Relaxed structures: I-42m Cu2CdSiTe4(001) on R-3m NaRhO2(10-14)

1 cell of Cu2CdSiTe4(001) on 2 of NaRhO2(10-14), with [100] along [20-2-1]; the film is strained by +1.7% and +1.3% in the plane and −2.0% along its normal. The learned potential PET-MAD placed the film on the substrate, for up to three pairs of terminations. DFT then relaxed up to 6 Å on each side of the interface, with the rest of the substrate held and the rest of the film rigid, and the same atoms of each slab alone.

The interface (4 Cd, 8 Cu, 18 Na, 36 O, 18 Rh, 4 Si and 16 Te atoms), relaxed in r2SCAN+rVV10:
104
Lattice="0 6.1989 0 -6.2216 0 0 0 0 56" pbc="T T F"
O -4.672 1.681 7.548
O -1.561 1.681 7.548
Na -3.113 6.116 7.512
Na -0.003 6.116 7.512
Rh -3.118 2.977 7.676
Rh -0.007 2.977 7.676
O -4.673 4.363 7.765
O -1.562 4.363 7.765
O -3.113 3.203 9.663
O -0.002 3.203 9.663
Na -4.669 1.426 9.817
Na -1.558 1.426 9.817
Rh -4.669 4.56 9.822
Rh -1.559 4.56 9.822
O -3.114 5.905 9.946
O -0.003 5.905 9.946
O -4.667 4.761 11.898
O -1.556 4.761 11.898
Na -3.111 3.026 12.018
Na -0.001 3.026 12.018
Rh -3.112 6.125 12.008
Rh -0.001 6.125 12.008
O -4.666 1.29 12.133
O -1.555 1.29 12.133
O -3.111 0.134 14.058
O 0 0.134 14.058
Rh -4.666 1.493 14.193
Rh -1.555 1.493 14.193
Na -4.666 4.592 14.193
Na -1.555 4.592 14.193
O -3.111 2.852 14.329
O 0 2.852 14.329
O -4.666 1.695 16.253
O -1.555 1.695 16.253
Rh -3.111 3.054 16.389
Rh 0 3.054 16.389
Na -3.111 6.153 16.389
Na 0 6.153 16.389
O -4.666 4.413 16.525
O -1.555 4.413 16.525
O -3.111 3.256 18.449
O 0 3.256 18.449
Na -4.666 1.516 18.585
Na -1.555 1.516 18.585
Rh -4.666 4.615 18.585
Rh -1.555 4.615 18.585
O -3.111 5.974 18.72
O 0 5.974 18.72
O -4.665 4.821 20.644
O -1.552 4.82 20.64
Na -6.216 3.073 20.775
Na -3.111 3.074 20.783
Rh -6.218 6.181 20.776
Rh -3.108 6.181 20.778
O -4.661 1.335 20.907
O -1.553 1.336 20.902
O -6.22 0.194 22.828
O -3.104 0.206 22.837
Rh -4.66 1.535 22.991
Rh -1.554 1.541 22.976
Na -4.648 4.663 22.982
Na -1.564 4.656 22.951
O -6.202 2.869 23.156
O -3.112 2.894 23.163
O -4.673 1.691 25.031
O -1.558 1.714 25.009
Rh -0.036 3.087 25.143
Rh -3.104 3.061 25.212
O -4.671 4.42 25.246
O -1.557 4.379 25.184
Na -0.028 6.172 25.182
Na -3.064 6.169 25.337
Cu -4.681 4.186 27.182
Te -2.819 2.678 27.98
Te -0.185 5.701 28.186
Cd -4.686 1.231 29.623
Si -1.613 4.248 29.655
Te -0.185 2.831 31.222
Te -3.05 5.683 31.204
Cu -1.607 1.15 32.535
Cu -4.719 4.25 32.531
Te -3.295 2.57 33.854
Te -6.143 5.929 33.855
Si -4.718 1.15 35.422
Cd -1.607 4.248 35.422
Te -6.142 2.57 36.99
Te -3.294 5.929 36.99
Cu -1.608 1.15 38.309
Cu -4.718 4.25 38.313
Te -3.032 2.829 39.633
Te -0.184 5.67 39.632
Cd -4.718 1.148 41.2
Si -1.607 4.249 41.2
Te -0.183 2.829 42.767
Te -3.031 5.669 42.768
Cu -1.607 1.15 44.091
Cu -4.719 4.25 44.087
Te -3.28 2.569 45.401
Te -6.161 5.929 45.405
Si -4.719 1.148 46.954
Cd -1.613 4.245 47.038
Cu -1.61 1.182 48.546
Te -5.937 2.695 48.561
Te -3.473 5.83 48.564

The strained slab of I-42m Cu2CdSiTe4(001) alone (4 Cd, 8 Cu, 4 Si and 16 Te atoms), relaxed in r2SCAN+rVV10:
32
Lattice="0 6.1989 0 -6.2216 0 0 0 0 33.6" pbc="T T F"
Te -2.828 2.746 6.526
Cu -4.699 4.274 6.516
Te -0.343 5.809 6.528
Cd -4.697 1.181 8.073
Si -1.587 4.279 8.149
Te -0.144 2.858 9.707
Te -3.028 5.702 9.706
Cu -1.586 1.181 11.025
Cu -4.698 4.281 11.022
Te -3.273 2.601 12.345
Te -6.122 5.96 12.345
Si -4.697 1.181 13.913
Cd -1.586 4.279 13.913
Te -6.121 2.601 15.481
Te -3.273 5.96 15.48
Cu -1.587 1.181 16.8
Cu -4.697 4.281 16.803
Te -3.011 2.86 18.123
Te -0.163 5.7 18.122
Cd -4.697 1.179 19.691
Si -1.586 4.28 19.691
Te -0.162 2.86 21.258
Te -3.01 5.7 21.259
Cu -1.586 1.181 22.581
Cu -4.698 4.281 22.578
Te -3.259 2.6 23.892
Te -6.14 5.96 23.896
Si -4.697 1.179 25.445
Cd -1.592 4.276 25.528
Cu -1.589 1.213 27.037
Te -5.916 2.726 27.052
Te -3.452 5.861 27.055
